Relaxed point defects in Li3PS4 (Pmn21)

Each is one defect in a periodic cell, named by the atoms that it adds and removes. Nearby atoms may have rearranged, and its site needn't be the most stable one. Unless it was free, the lattice is the bulk crystal's, which may come from another functional.

One S vacancy (Li24P8S31, charge +2), loosely relaxed in r2SCAN:
63
Lattice="7.7342 6.5775 -6.1868 7.7342 -6.5775 -6.1868 -7.7342 6.5775 -6.1868" pbc="T T T"
P 7.725 5.394 -15.493
Li 3.97 5.695 -15.457
S 6.043 4.469 -14.792
S 9.404 4.453 -14.802
S 3.861 7.876 -14.485
Li 2.114 4.469 -12.657
P 11.598 1.199 -12.455
P 3.82 1.25 -12.406
Li 9.75 4.499 -12.394
Li 5.72 4.555 -12.402
P 3.852 7.802 -12.447
Li 1.978 11.114 -12.388
Li 7.661 1.07 -12.104
S 9.921 2.148 -11.785
S 2.119 2.227 -11.783
S 3.805 5.871 -11.75
S 2.179 8.765 -11.768
S 5.473 2.231 -11.728
S 3.781 -0.636 -11.631
S 7.74 5.227 -11.349
S -0.03 5.383 -11.328
S -0.006 11.905 -11.344
Li 2.019 1.498 -9.513
P -0.565 5.682 -9.48
P 7.74 -1.187 -9.429
Li -1.901 1.951 -9.448
Li 9.639 2.092 -9.378
Li 4.432 5.788 -9.404
Li 1.915 8.764 -9.389
Li 5.86 2.051 -9.345
P 7.759 5.307 -9.309
Li -1.944 8.784 -9.265
Li 3.912 -1.015 -9.164
S 9.47 -2.155 -8.858
S 6.111 -2.177 -8.705
S 7.764 0.72 -8.722
S -0.011 0.746 -8.622
S 6.118 4.326 -8.591
S -1.72 4.4 -8.587
S 9.435 4.382 -8.606
S 0.036 7.271 -8.532
S -3.863 7.814 -8.266
S 3.807 7.8 -8.318
S 3.954 1.209 -8.232
Li 5.732 -2.111 -6.342
Li 7.742 1.123 -6.29
Li 7.69 -5.64 -6.196
P 3.898 1.144 -6.195
Li 5.771 4.457 -6.201
Li -0.014 0.877 -6.14
Li -2.12 4.519 -6.018
S 5.547 -4.394 -5.635
S 2.174 2.022 -5.552
S -2.189 2.131 -5.564
S 3.95 5.874 -5.553
S 3.934 -0.788 -5.519
S 5.554 2.121 -5.483
Li 2.128 4.398 -5.304
S -0.026 5.346 -5.283
Li 3.605 -0.913 -3.11
Li 1.847 1.986 -3.119
Li -1.896 2.066 -3.136
S -0.039 0.661 -2.463

One S vacancy (Li24P8S31, charge -2), loosely relaxed in r2SCAN:
63
Lattice="7.7342 6.5775 -6.1868 7.7342 -6.5775 -6.1868 -7.7342 6.5775 -6.1868" pbc="T T T"
P 7.742 5.364 -15.573
Li 3.914 5.549 -15.483
S 6.094 4.341 -14.898
S 9.444 4.446 -14.887
S 3.786 7.741 -14.482
Li 1.854 4.314 -12.613
P 11.647 1.186 -12.457
P 3.814 1.265 -12.451
Li 7.684 1.281 -12.527
Li 5.699 4.513 -12.493
Li 0.123 0.975 -12.387
Li 9.877 4.616 -12.432
P 3.728 7.645 -12.433
Li 2.078 11.049 -12.383
Li 0.051 7.293 -12.167
S 10.001 2.19 -11.782
S 3.694 5.686 -11.821
S 5.475 2.27 -11.731
S 5.425 8.457 -11.682
S 2.092 8.646 -11.747
S 2.169 2.15 -11.643
S 7.77 5.155 -11.383
S 0.045 11.902 -11.432
S 7.447 -0.747 -11.32
S 0.017 5.082 -11.339
Li 4.496 5.89 -9.544
P 7.623 -1.034 -9.338
Li 3.808 -0.706 -9.338
Li -1.963 2.099 -9.324
Li 5.772 2.052 -9.264
Li 9.561 2.059 -9.34
P 7.827 5.332 -9.334
Li -1.775 8.502 -9.322
Li 1.845 8.595 -9.299
P 0.132 5.087 -9.228
Li -3.732 5.702 -9.149
S 9.319 -2.15 -8.903
S 5.975 -2.051 -8.66
S -0.097 0.679 -8.685
S 0.077 7.144 -8.651
S -1.731 4.357 -8.582
S 6.142 4.431 -8.603
S 9.499 4.398 -8.648
S 7.717 0.784 -8.439
S 3.931 7.869 -8.322
S -3.934 8.019 -8.32
Li 1.667 2.358 -8.168
S 3.816 1.4 -8.06
Li -0.287 0.754 -6.251
Li -1.093 3.851 -6.327
Li 5.737 -2.072 -6.195
Li 5.804 4.376 -6.159
S 0.913 2.646 -5.987
P 3.994 1.321 -5.94
S -3.79 5.905 -5.673
S 5.607 -4.487 -5.594
S 3.86 5.814 -5.635
S 5.909 2.089 -5.519
S 3.97 -0.728 -5.409
Li 1.733 4.669 -5.39
Li 1.861 1.993 -3.947
Li -1.746 2.183 -3.109
S 0.148 0.704 -2.559

One S vacancy (Li24P8S31, charge +1, atomic moments summing to 0.6 μB), loosely relaxed in r2SCAN:
63
Lattice="7.7342 6.5775 -6.1868 7.7342 -6.5775 -6.1868 -7.7342 6.5775 -6.1868" pbc="T T T"
P 7.726 5.386 -15.512
Li 3.976 5.677 -15.46
S 6.049 4.44 -14.83
S 9.403 4.444 -14.819
S 3.875 7.848 -14.484
Li 2.024 4.522 -12.552
P 11.604 1.212 -12.455
P 3.84 1.237 -12.402
Li 5.739 4.527 -12.428
Li 9.731 4.476 -12.404
P 3.854 7.791 -12.444
Li 1.995 11.088 -12.393
Li 7.663 1.029 -12.27
S 9.917 2.129 -11.764
S 2.143 2.22 -11.78
S 3.844 5.858 -11.756
S 2.163 8.729 -11.785
S 5.498 2.214 -11.719
S 3.8 -0.651 -11.63
S 7.741 5.268 -11.359
S 0.006 11.916 -11.366
S -0.026 5.296 -11.336
P -0.902 5.872 -9.613
Li 1.995 1.56 -9.489
P 7.729 -1.183 -9.404
Li -1.898 2.075 -9.414
Li 4.376 5.795 -9.385
Li 1.858 8.704 -9.391
Li 5.879 2.056 -9.334
Li 9.64 2.086 -9.348
P 7.772 5.334 -9.317
Li 3.912 -1.002 -9.165
Li -1.795 8.668 -9.19
S 9.46 -2.149 -8.816
S 6.095 -2.17 -8.689
S 7.763 0.72 -8.686
S -0.03 0.735 -8.635
S -1.783 4.385 -8.571
S 6.123 4.355 -8.606
S 9.449 4.406 -8.627
S 0.126 7.223 -8.526
S -3.844 7.811 -8.258
S 3.827 7.843 -8.317
S 3.946 1.233 -8.234
Li 5.772 -2.061 -6.316
Li 7.694 -5.611 -6.183
Li -0.036 0.918 -6.153
Li 7.712 0.944 -6.229
P 3.885 1.151 -6.19
Li 5.785 4.442 -6.203
Li -2.094 4.541 -6.147
S 5.543 -4.381 -5.623
S 2.161 2.05 -5.559
S -2.205 2.155 -5.559
S 3.96 5.873 -5.574
S 3.894 -0.783 -5.537
S 5.539 2.116 -5.467
Li 2.122 4.422 -5.281
S -0.028 5.351 -5.256
Li 3.79 -1.006 -3.054
Li 1.879 1.99 -3.122
Li -1.882 2.084 -3.138
S -0.022 0.684 -2.458

One S vacancy (Li24P8S31, charge -1, atomic moments summing to 0.6 μB), loosely relaxed in r2SCAN:
63
Lattice="7.7342 6.5775 -6.1868 7.7342 -6.5775 -6.1868 -7.7342 6.5775 -6.1868" pbc="T T T"
P 7.76 5.359 -15.568
Li 3.96 5.575 -15.404
S 6.115 4.344 -14.888
S 9.463 4.446 -14.886
S 3.849 7.787 -14.46
Li 7.662 1.165 -12.533
P 3.795 1.285 -12.458
Li 1.827 4.371 -12.547
Li 5.7 4.522 -12.493
P 11.61 1.193 -12.427
Li 9.797 4.534 -12.449
P 3.807 7.681 -12.419
Li 2.07 11.071 -12.406
Li 0.094 0.995 -12.33
Li -0.001 7.432 -12.163
S 5.488 2.257 -11.788
S 3.721 5.723 -11.814
S 9.945 2.161 -11.749
S 2.179 8.694 -11.732
S 2.166 2.174 -11.614
S -0.051 5.187 -11.38
S 7.741 5.168 -11.364
S 0.044 11.9 -11.425
S 7.472 -0.913 -11.329
Li 3.828 -0.879 -9.484
Li 4.539 5.881 -9.539
Li -1.932 2.1 -9.376
Li 5.824 2.054 -9.38
P 7.607 -1.065 -9.317
Li 9.592 2.066 -9.306
P 0.146 5.158 -9.281
P 7.808 5.319 -9.319
Li -1.874 8.532 -9.343
Li 1.812 8.608 -9.298
Li -3.718 5.733 -9.03
S 9.31 -2.143 -8.835
S -0.09 0.682 -8.674
S 9.507 4.425 -8.655
S -0.003 7.202 -8.705
S 5.959 -2.061 -8.621
S -1.657 4.333 -8.571
S 6.147 4.366 -8.603
S 7.703 0.788 -8.487
Li 1.738 2.331 -8.387
S 3.851 1.258 -8.305
S 3.839 7.807 -8.291
S -4.004 8.079 -8.327
Li -0.861 3.682 -6.397
Li 5.649 -2.014 -6.168
Li -0.136 0.761 -6.204
P 3.91 1.243 -6.244
Li 5.776 4.481 -6.201
S 1.451 2.465 -5.943
S -3.783 5.908 -5.773
S 5.562 -4.421 -5.614
S 5.622 2.18 -5.562
S 3.896 5.85 -5.54
S 3.806 -0.648 -5.426
S -2.216 1.886 -5.438
Li 1.853 4.64 -5.258
Li 1.707 2.081 -3.551
Li -1.875 2.162 -3.006
S 0.021 0.681 -2.489

One interstitial S atom (Li24P8S33, charge -2), loosely relaxed in r2SCAN:
65
Lattice="7.7342 6.5775 -6.1868 7.7342 -6.5775 -6.1868 -7.7342 6.5775 -6.1868" pbc="T T T"
P 7.733 5.338 -15.498
Li 3.864 5.661 -15.438
S 6.047 4.353 -14.881
S 9.422 4.358 -14.881
S 4.036 7.928 -14.506
P 4.149 1.084 -12.512
P 11.325 1.089 -12.512
P 3.914 7.791 -12.468
Li -0.013 0.981 -12.357
Li 5.704 4.461 -12.446
Li 9.763 4.466 -12.446
Li 2.098 11.265 -12.412
Li 1.579 4.455 -12.183
Li 7.737 0.806 -12.035
S 2.435 1.984 -11.954
S 13.04 1.986 -11.947
S 3.757 5.841 -11.861
S 5.759 2.125 -11.765
S 9.714 2.128 -11.767
S 2.297 8.873 -11.824
S 7.734 5.264 -11.388
S 0.002 11.87 -11.373
S 0.006 2.987 -11.281
S -0.017 6.139 -11.166
Li -1.551 2.246 -9.681
Li 1.562 2.24 -9.685
Li 3.804 5.547 -9.38
Li -1.694 8.57 -9.441
Li 1.704 8.581 -9.433
P 7.739 -1.263 -9.257
Li 5.773 2.052 -9.341
Li 9.701 2.053 -9.344
P 7.738 5.367 -9.346
Li 3.877 -0.917 -9.247
P -0.001 5.597 -9.216
S 7.738 0.736 -8.736
S 6.055 4.427 -8.651
S -1.657 4.495 -8.658
S 1.664 4.499 -8.672
S 0.002 0.627 -8.552
S 9.418 4.423 -8.649
S 6.058 -2.114 -8.496
S 9.421 -2.115 -8.499
S -3.607 7.694 -8.39
S 3.619 7.702 -8.39
S 3.701 1.349 -8.321
S 0.007 7.366 -8.226
Li 7.747 1.48 -6.366
P 3.823 1.218 -6.281
Li -1.899 4.302 -6.272
Li 1.903 4.304 -6.284
Li 5.64 4.685 -6.227
Li 0.003 0.905 -6.107
Li 6.159 -2.132 -5.993
S 3.974 -0.734 -5.68
S 5.444 2.297 -5.644
S -3.609 5.749 -5.558
S 3.613 5.753 -5.563
S -2.141 2.037 -5.44
S 2.143 2.043 -5.442
S 0.004 5.137 -5.101
Li 3.94 -1.035 -3.197
Li -2.013 2.06 -2.872
Li 2.023 2.057 -2.862
S 0.002 0.711 -2.487

One interstitial S atom (Li24P8S33, charge -1, atomic moments summing to 0.6 μB), loosely relaxed in r2SCAN:
65
Lattice="7.7342 6.5775 -6.1868 7.7342 -6.5775 -6.1868 -7.7342 6.5775 -6.1868" pbc="T T T"
P 7.736 5.407 -15.528
Li 3.876 5.683 -15.431
S 6.053 4.431 -14.881
S 9.417 4.429 -14.88
S 4.003 7.932 -14.492
P 4.098 1.072 -12.495
P 11.376 1.075 -12.494
P 3.888 7.765 -12.458
Li 5.729 4.45 -12.448
Li 9.742 4.451 -12.447
Li 2.041 11.169 -12.409
Li 1.797 4.394 -12.333
Li 7.737 0.85 -12.164
S 2.424 2.029 -11.896
S 13.051 2.029 -11.893
S 3.787 5.81 -11.854
S 5.717 2.097 -11.771
S 9.756 2.097 -11.768
S 2.23 8.783 -11.8
S 7.736 5.27 -11.393
S 0.002 11.96 -11.395
S 0.005 3.228 -11.258
S 0.001 5.841 -11.171
Li -1.618 2.299 -9.595
Li 1.628 2.299 -9.597
P 7.735 5.358 -9.35
Li 3.834 5.533 -9.363
Li -1.799 8.671 -9.386
Li 1.802 8.67 -9.387
P 7.737 -1.258 -9.304
Li 5.799 2.05 -9.341
Li 9.674 2.05 -9.339
Li 3.862 -0.897 -9.242
P 0.002 5.564 -9.142
S 7.737 0.714 -8.72
S 6.054 4.415 -8.656
S 9.415 4.414 -8.655
S 6.049 -2.142 -8.585
S 9.427 -2.141 -8.586
S 0.004 0.711 -8.594
S -1.662 4.526 -8.551
S 1.667 4.527 -8.551
S 0.002 7.436 -8.381
S -3.677 7.688 -8.363
S 3.682 7.694 -8.361
S 3.737 1.353 -8.306
P 3.851 1.187 -6.271
Li 7.738 1.277 -6.344
Li 7.732 -5.511 -6.207
Li -1.941 4.324 -6.176
Li 1.944 4.324 -6.176
Li 5.697 4.59 -6.223
Li 5.943 -2.186 -6.145
Li 0.002 0.921 -6.128
S 3.951 -0.769 -5.669
S 5.51 2.204 -5.613
S -3.703 5.75 -5.543
S 3.707 5.752 -5.546
S -2.176 2.038 -5.448
S 2.181 2.038 -5.448
S 0.002 5.196 -5.152
Li 3.904 -1.049 -3.178
Li -1.988 2.037 -2.96
Li 1.995 2.037 -2.959
S 0.003 0.71 -2.493

S in place of one Li atom (Li23P8S33, charge +1), loosely relaxed in r2SCAN:
64
Lattice="7.7342 6.5775 -6.1868 7.7342 -6.5775 -6.1868 -7.7342 6.5775 -6.1868" pbc="T T T"
S 7.469 5.912 -17.515
P 7.681 5.534 -15.32
S 9.371 4.444 -15.123
S 6.022 4.479 -14.881
S 3.81 7.773 -14.491
Li 9.778 4.506 -12.645
P 11.45 1.05 -12.477
P 3.788 7.78 -12.45
Li 1.933 11.242 -12.463
Li 7.727 0.84 -12.378
P 3.984 1.201 -12.445
Li 2.001 4.475 -12.418
Li 5.642 4.458 -12.426
S -0.538 1.293 -11.796
S 5.703 2.106 -11.812
S 9.885 2.134 -11.803
S 2.133 8.78 -11.786
S 2.376 2.189 -11.743
S 3.821 5.885 -11.704
S 7.752 5 -11.496
S 13.015 2.018 -11.376
S 0.018 5.31 -11.401
P 7.75 5.295 -9.478
Li 1.882 2.05 -9.378
Li 5.892 2.073 -9.388
P 0.008 5.363 -9.359
Li 1.915 8.567 -9.392
P 7.725 -1.257 -9.321
Li 11.485 -1.009 -9.289
Li 3.982 -0.892 -9.296
Li 9.571 2.079 -9.333
Li 3.861 5.523 -9.26
Li -1.802 8.628 -9.33
S 7.724 0.673 -8.67
S 1.649 4.364 -8.67
S 6.075 4.405 -8.703
S 9.418 4.42 -8.676
S -1.722 4.485 -8.71
S 0.066 7.277 -8.652
S 6.044 -2.207 -8.617
S 9.396 -2.205 -8.633
Li -1.78 2.124 -8.417
S 0.137 0.734 -8.26
S 3.9 1.313 -8.299
S -3.781 7.827 -8.305
S 3.947 7.783 -8.284
P 3.929 1.207 -6.26
Li 1.895 4.378 -6.282
Li 5.72 4.448 -6.328
Li -2.016 4.536 -6.28
Li 5.778 -2.084 -6.194
Li 7.754 0.926 -6.219
S -2.242 2.182 -5.67
S 3.875 -0.74 -5.621
Li 0.078 0.822 -5.572
S 5.636 2.119 -5.57
S 3.778 5.728 -5.617
S -3.844 5.851 -5.569
S 2.295 2.155 -5.505
S -0.021 5.227 -5.177
Li -1.868 2.107 -3.258
Li 3.819 -0.939 -3.142
Li 1.96 2.046 -3.075
S 0.011 0.694 -2.884

S in place of one Li atom (Li23P8S33, charge +3), loosely relaxed in r2SCAN:
64
Lattice="7.7342 6.5775 -6.1868 7.7342 -6.5775 -6.1868 -7.7342 6.5775 -6.1868" pbc="T T T"
P 7.91 5.237 -15.601
S 9.539 4.323 -14.872
S 6.165 4.609 -14.838
S 3.925 7.899 -14.45
P 3.937 1.202 -12.546
Li 2.049 10.996 -12.519
P 11.613 1.174 -12.366
Li 9.698 4.364 -12.405
Li 5.739 4.515 -12.418
Li 0.058 7.507 -12.383
P 3.875 7.809 -12.41
Li 7.748 0.946 -12.32
Li 2.015 4.622 -12.338
S 2.193 2.16 -11.996
S 5.55 2.176 -11.816
S 11.679 -0.743 -11.669
S 9.928 2.081 -11.675
S 3.92 5.883 -11.736
S 2.162 8.705 -11.745
S 7.734 5.24 -11.414
S 0.138 11.941 -11.414
S -0.02 5.331 -11.35
Li 3.967 -1.281 -9.516
Li 5.784 2.093 -9.426
P 7.748 5.306 -9.375
Li -1.891 8.849 -9.434
P 7.675 -1.184 -9.274
Li 9.58 2.007 -9.251
Li -1.837 2.119 -9.328
P -0.057 5.472 -9.324
Li 4.051 5.665 -9.299
Li 1.889 8.516 -9.346
Li 11.502 -0.866 -9.23
S 1.896 1.759 -9.083
Li -3.887 5.577 -9.128
S 9.429 4.376 -8.705
S 6.039 -2.18 -8.561
S 9.374 -2.107 -8.575
S 7.607 0.747 -8.624
S -1.643 4.417 -8.627
S 6.079 4.371 -8.643
S -0.132 7.388 -8.634
S 0.203 0.674 -8.518
S 1.715 4.77 -8.549
S -3.863 7.911 -8.393
S 3.63 1.01 -8.339
S 3.863 7.807 -8.221
Li 7.642 -5.583 -6.311
Li 5.797 4.573 -6.254
Li -1.939 4.489 -6.246
Li 5.695 -2.048 -6.146
Li 2.003 4.625 -6.114
P 3.714 1.178 -6.049
Li -0.121 0.98 -5.702
S 5.44 2.144 -5.728
S -3.848 5.864 -5.705
S 2.084 2.221 -5.561
S 5.557 -4.412 -5.542
S -2.231 2.225 -5.489
S 3.751 -0.721 -5.445
S -0.028 5.311 -5.122
Li -1.913 2.076 -3.083
Li 1.792 2.151 -3.089
S -0.016 0.677 -2.559

S in place of one Li atom (Li23P8S33, charge -1), loosely relaxed in r2SCAN:
64
Lattice="7.7342 6.5775 -6.1868 7.7342 -6.5775 -6.1868 -7.7342 6.5775 -6.1868" pbc="T T T"
P 7.659 5.302 -15.478
Li 3.885 5.645 -15.438
S 5.974 4.341 -14.798
S 9.366 4.37 -14.802
S 3.861 7.907 -14.494
Li 1.911 11.262 -12.451
Li 8.024 0.771 -12.369
P 4.269 1.133 -12.434
P 11.571 1.173 -12.443
Li 1.649 4.433 -12.444
Li 5.641 4.434 -12.373
Li 9.683 4.488 -12.412
P 3.822 7.806 -12.446
S 1.115 2.108 -11.878
S 5.996 2.004 -11.839
S 3.701 5.868 -11.827
S 2.185 8.847 -11.777
S 3.928 -0.716 -11.677
S 9.91 2.154 -11.743
S 3.053 2.539 -11.468
S 7.671 5.248 -11.419
S -0.142 5.577 -11.39
S -0.072 11.88 -11.298
Li 1.562 2.004 -9.469
Li -1.828 2.018 -9.418
Li 5.777 2.007 -9.373
P 7.662 5.328 -9.372
P -0.062 5.416 -9.365
Li -1.881 8.637 -9.381
Li 1.832 8.651 -9.36
P 7.714 -1.25 -9.342
Li 9.573 2.045 -9.342
Li 3.814 5.573 -9.339
Li 3.818 -0.955 -9.147
S 9.422 -2.136 -8.671
S 7.688 0.689 -8.689
S 5.978 4.342 -8.712
S -1.715 4.395 -8.698
S 1.607 4.394 -8.748
S 9.347 4.369 -8.676
S 6.046 -2.193 -8.634
S -0.025 7.293 -8.58
S -0.1 0.612 -8.494
S 3.711 1.323 -8.27
S 3.792 7.781 -8.311
S -3.809 7.753 -8.247
Li -2.024 4.39 -6.252
Li 1.962 4.382 -6.29
Li 5.711 4.585 -6.276
Li 5.762 -2.175 -6.194
P 3.807 1.2 -6.228
Li 7.72 1.165 -6.228
Li -0.026 0.906 -6.066
S 5.527 -4.521 -5.621
S 3.858 -0.746 -5.596
S 5.48 2.198 -5.596
S 3.774 5.824 -5.559
S -2.211 2.093 -5.517
S 2.15 2.099 -5.433
S -0.033 5.196 -5.199
Li 3.81 -1.048 -3.119
Li -1.907 2.009 -3.068
Li 1.799 2.016 -2.915
S -0.078 0.605 -2.427

S in place of one Li atom (Li23P8S33, charge +2, atomic moments summing to 0.7 μB), loosely relaxed in r2SCAN:
64
Lattice="7.7342 6.5775 -6.1868 7.7342 -6.5775 -6.1868 -7.7342 6.5775 -6.1868" pbc="T T T"
S 7.478 5.809 -17.556
P 7.682 5.52 -15.352
S 9.362 4.421 -15.144
S 6.023 4.477 -14.891
S 3.83 7.778 -14.503
Li 9.8 4.481 -12.684
P 11.485 1.026 -12.481
P 3.788 7.79 -12.465
Li 1.923 11.219 -12.463
P 3.989 1.204 -12.441
Li 5.632 4.499 -12.445
Li 1.975 4.554 -12.443
Li 0.012 7.534 -12.381
Li 7.788 0.886 -12.317
S -0.542 1.186 -11.895
S 5.665 2.147 -11.765
S 9.964 2.152 -11.778
S 2.148 8.794 -11.783
S 2.437 2.277 -11.685
S 3.82 5.903 -11.7
S 7.772 4.998 -11.52
S 13.089 1.981 -11.389
S 0.003 5.348 -11.379
P 7.761 5.25 -9.496
Li 1.916 8.537 -9.395
P 7.72 -1.255 -9.306
Li 11.49 -1.003 -9.306
Li 3.982 -0.907 -9.261
Li 1.875 2.043 -9.345
Li 5.906 2.042 -9.329
Li 9.586 2.054 -9.323
P -0.009 5.373 -9.34
Li 3.818 5.528 -9.263
Li -1.791 8.635 -9.318
S 1.631 4.361 -8.667
S 6.064 4.413 -8.736
S 9.424 4.403 -8.684
S -1.741 4.499 -8.695
S 6.048 -2.214 -8.598
S 9.401 -2.2 -8.638
S 7.738 0.672 -8.643
S 0.062 7.28 -8.606
S 0.127 0.738 -8.324
S 3.894 1.309 -8.291
Li -1.774 2.158 -8.271
S -3.785 7.836 -8.287
S 3.963 7.779 -8.286
P 3.912 1.197 -6.253
Li 1.855 4.381 -6.277
Li 5.687 4.41 -6.347
Li -2.045 4.566 -6.259
Li 5.783 -2.083 -6.177
Li 0.058 0.829 -5.746
S -2.22 2.18 -5.695
S 3.853 -0.744 -5.615
S 3.761 5.703 -5.631
S 2.25 2.127 -5.518
S 5.603 2.119 -5.549
S -3.887 5.882 -5.534
S -0.048 5.256 -5.163
Li -1.867 2.118 -3.279
Li 3.827 -0.941 -3.138
Li 1.98 2.079 -3.095
S 0.034 0.67 -2.934

Li in place of one S atom (Li25P8S31, charge +1), loosely relaxed in r2SCAN:
64
Lattice="7.7342 6.5775 -6.1868 7.7342 -6.5775 -6.1868 -7.7342 6.5775 -6.1868" pbc="T T T"
S 7.78 5.514 -17.558
P 7.705 5.424 -15.505
Li 4 5.709 -15.414
S 6.078 4.397 -14.876
S 9.445 4.541 -14.894
S 3.82 7.868 -14.44
Li 7.752 0.992 -12.454
Li 9.696 4.475 -12.456
Li 1.959 4.563 -12.486
P 3.863 1.298 -12.436
P 11.594 1.265 -12.409
Li 5.738 4.533 -12.445
P 3.815 7.806 -12.402
Li 1.987 11.059 -12.434
Li -0.035 7.433 -12.212
S 5.575 2.203 -11.799
S 11.712 -0.658 -11.724
S 9.887 2.154 -11.728
S 2.217 2.269 -11.694
S 3.848 5.867 -11.737
S 2.129 8.73 -11.716
S 3.8 -0.61 -11.644
S 7.745 5.328 -11.384
S 0.021 5.195 -11.308
Li 1.979 0.408 -10.197
Li 5.839 2.091 -9.393
Li 4.549 5.924 -9.423
P 7.702 -1.121 -9.318
Li 9.572 2.134 -9.289
Li -1.969 2.167 -9.325
P 7.813 5.39 -9.341
Li -3.793 5.683 -9.335
Li -1.839 8.519 -9.303
Li 1.822 8.645 -9.285
P 0.084 5.176 -9.207
Li 4.121 -0.883 -9.099
S 9.459 -2.075 -8.779
S 9.527 4.514 -8.687
S -0.061 0.785 -8.639
S 7.686 0.766 -8.563
S -1.797 4.437 -8.623
S 6.189 4.38 -8.616
S 0.037 7.204 -8.643
S 6.117 -2.144 -8.537
S 3.717 1.472 -8.394
Li 1.629 2.922 -8.272
S -3.92 7.901 -8.29
S 3.836 7.877 -8.269
P 3.759 1.315 -6.334
Li 7.65 -5.395 -6.223
Li -2.099 4.506 -6.247
Li 5.82 4.567 -6.239
Li 5.731 -1.951 -6.125
Li -0.16 0.955 -6.139
S 3.762 -0.603 -5.671
S 2.011 2.272 -5.744
S 5.501 -4.303 -5.556
S 5.4 2.234 -5.573
S -2.252 2.176 -5.497
S -0.116 5.405 -5.168
Li 2.078 4.607 -5.138
Li 1.811 2.104 -3.204
Li -1.919 2.172 -3.095
S -0.035 0.747 -2.492

Li in place of one S atom (Li25P8S31, charge +3), loosely relaxed in r2SCAN:
64
Lattice="7.7342 6.5775 -6.1868 7.7342 -6.5775 -6.1868 -7.7342 6.5775 -6.1868" pbc="T T T"
S 7.768 5.497 -17.51
P 7.696 5.459 -15.464
Li 3.964 5.803 -15.41
S 6.038 4.52 -14.795
S 9.429 4.593 -14.822
S 3.83 7.981 -14.468
Li 2.091 4.491 -12.605
P 3.845 1.31 -12.414
P 11.582 1.26 -12.447
Li 9.751 4.53 -12.39
Li 5.706 4.587 -12.38
P 3.819 7.859 -12.434
Li 1.963 11.109 -12.43
Li 7.692 1.018 -12.087
S 5.531 2.244 -11.778
S 9.882 2.178 -11.797
S 3.794 5.921 -11.761
S 3.799 -0.611 -11.652
S 11.727 -0.63 -11.705
S 2.181 2.259 -11.672
S 2.15 8.808 -11.732
S 7.739 5.265 -11.371
S -0.031 5.477 -11.329
Li 1.974 0.321 -10.263
Li -1.949 2.026 -9.467
P -0.544 5.75 -9.472
P 7.762 -1.178 -9.395
Li 5.832 2.112 -9.385
Li 9.595 2.122 -9.392
Li 4.402 5.839 -9.415
P 7.746 5.353 -9.332
Li -1.951 8.817 -9.294
Li 1.908 8.843 -9.349
Li 4.149 -1.031 -9.169
S 9.52 -2.099 -8.822
S 7.726 0.743 -8.738
S 6.19 -2.216 -8.62
S -0.047 0.835 -8.615
S -1.643 4.42 -8.571
S 6.101 4.38 -8.61
S 9.412 4.413 -8.628
S 0.017 7.346 -8.514
S 3.885 1.226 -8.299
S 3.787 7.837 -8.307
S -3.885 7.876 -8.272
Li 1.811 2.283 -8.074
Li 7.62 -5.467 -6.262
Li 5.722 -2.017 -6.29
Li 7.761 1.176 -6.316
P 3.912 1.197 -6.24
Li 5.809 4.571 -6.235
Li -0.159 0.905 -6.066
Li -2.102 4.546 -6.058
S 2.155 2.141 -5.673
S 5.507 -4.29 -5.63
S 3.906 -0.697 -5.501
S -2.232 2.198 -5.533
S 5.541 2.199 -5.539
Li 2.196 4.498 -5.157
S -0.006 5.296 -5.248
Li 1.826 2.061 -3.163
Li 3.587 -0.871 -3.071
Li -1.921 2.072 -3.127
S -0.03 0.713 -2.497

Li in place of one S atom (Li25P8S31, charge -1), relaxed in r2SCAN:
64
Lattice="7.7342 6.5775 -6.1868 7.7342 -6.5775 -6.1868 -7.7342 6.5775 -6.1868" pbc="T T T"
P 7.74 5.446 -15.462
Li 3.894 5.688 -15.476
S 6.04 4.516 -14.798
S 9.414 4.481 -14.792
S 3.935 7.892 -14.445
Li 2.209 2.937 -13.091
P 11.403 1.152 -12.434
P 3.827 7.741 -12.413
Li 7.695 0.892 -12.325
Li 5.803 4.419 -12.344
Li 9.826 4.495 -12.348
Li 2.024 11.103 -12.324
P 3.904 1.261 -12.167
S 3.805 5.78 -11.779
S 5.743 2.109 -11.653
S 9.741 2.108 -11.733
S 2.103 8.636 -11.732
S 0.529 3.064 -11.609
S 7.79 5.343 -11.341
S 0.01 11.971 -11.329
Li 1.61 5.005 -11.107
Li 1.625 2.365 -9.626
Li -1.702 2.251 -9.441
P -0.063 5.654 -9.43
P 7.793 -1.3 -9.348
Li 5.953 2.044 -9.275
Li 9.635 2.094 -9.294
P 7.772 5.402 -9.296
Li -3.804 5.77 -9.266
Li 1.74 8.732 -9.268
Li -1.991 8.762 -9.304
Li 3.94 -0.97 -9.238
Li 3.912 5.628 -9.21
S 9.537 -2.227 -8.826
S -1.711 4.567 -8.719
S 6.145 -2.205 -8.565
S 7.825 0.616 -8.595
S 0.031 0.771 -8.57
S 6.105 4.438 -8.608
S 9.465 4.477 -8.617
S 1.656 4.649 -8.642
S -0.138 7.51 -8.52
S 3.857 1.307 -8.367
S 3.718 7.845 -8.297
S -3.928 7.975 -8.128
P 3.919 1.172 -6.334
Li 1.918 4.399 -6.257
Li -2.019 4.454 -6.31
Li 7.636 1.018 -6.187
Li 5.734 4.583 -6.182
Li 7.445 -5.549 -6.136
Li 6.283 -2.346 -6.11
Li -0.063 0.961 -6.139
S 4.105 -0.751 -5.657
S 5.33 -4.509 -5.565
S 2.206 2.036 -5.618
S 5.551 2.201 -5.596
S 3.732 5.796 -5.582
S -2.268 2.111 -5.456
S -3.786 5.807 -5.488
S -0.047 5.252 -5.2
Li 1.897 1.975 -3.274
Li -1.95 2.049 -3.02
S 0.003 0.751 -2.424
